Relaxed crystal structures

Y3ScO6 (R-3), relaxed in r2SCANh:
{"group": "R-3", "cell": {"a": 9.428, "c": 10.94}, "sites": [["Y", "18f", 0.0411, 0.267, 0.2059], ["Sc", "3a", 0, 0, 0], ["Sc", "3b", 0, 0, 0.5], ["O", "18f", 0.0275, 0.2092, 0.4034], ["O", "18f", 0.1855, 0.1579, 0.1203]]}

YScO3 (Pnma), relaxed in r2SCANh:
{"group": "Pbnm", "cell": {"a": 5.412, "b": 5.701, "c": 7.899}, "sites": [["Y", "4c", 0.9802, 0.0629, 0.25], ["Sc", "4b", 0, 0.5, 0], ["O", "4c", 0.1292, 0.4431, 0.25], ["O", "8d", 0.6913, 0.3059, 0.0678]]}

YZrO2N (C2/c), relaxed in r2SCAN:
{"group": "I2/a", "cell": {"a": 10.318, "b": 10.365, "c": 10.421, "beta": 88.2}, "sites": [["Zr", "4d", 0.25, 0.25, 0.25], ["Y", "4c", 0.25, 0.75, 0.25], ["Y", "4e", 0.25, 0.975, 0], ["Zr", "4e", 0.25, 0.4583, 0], ["Zr", "8f", 0.9691, -0.0022, 0.258], ["Y", "8f", 0.0012, 0.2557, 0.9699], ["N", "8f", 0.3882, 0.1485, 0.3737], ["N", "8f", 0.3805, 0.4001, 0.1565], ["O", "8f", 0.1569, 0.3743, 0.3868], ["O", "8f", 0.1066, 0.8632, 0.873], ["O", "8f", 0.1129, 0.6088, 0.6519], ["O", "8f", 0.3402, 0.6162, 0.8934]]}

YZrO2N (R3m), relaxed in r2SCAN:
{"group": "R3m", "cell": {"a": 3.629, "c": 18.547}, "sites": [["Zr", "3a", 0, 0, 0], ["Y", "3a", 0, 0, 0.4909], ["O", "3a", 0, 0, 0.1165], ["O", "3a", 0, 0, 0.8887], ["N", "3a", 0, 0, 0.3462]]}
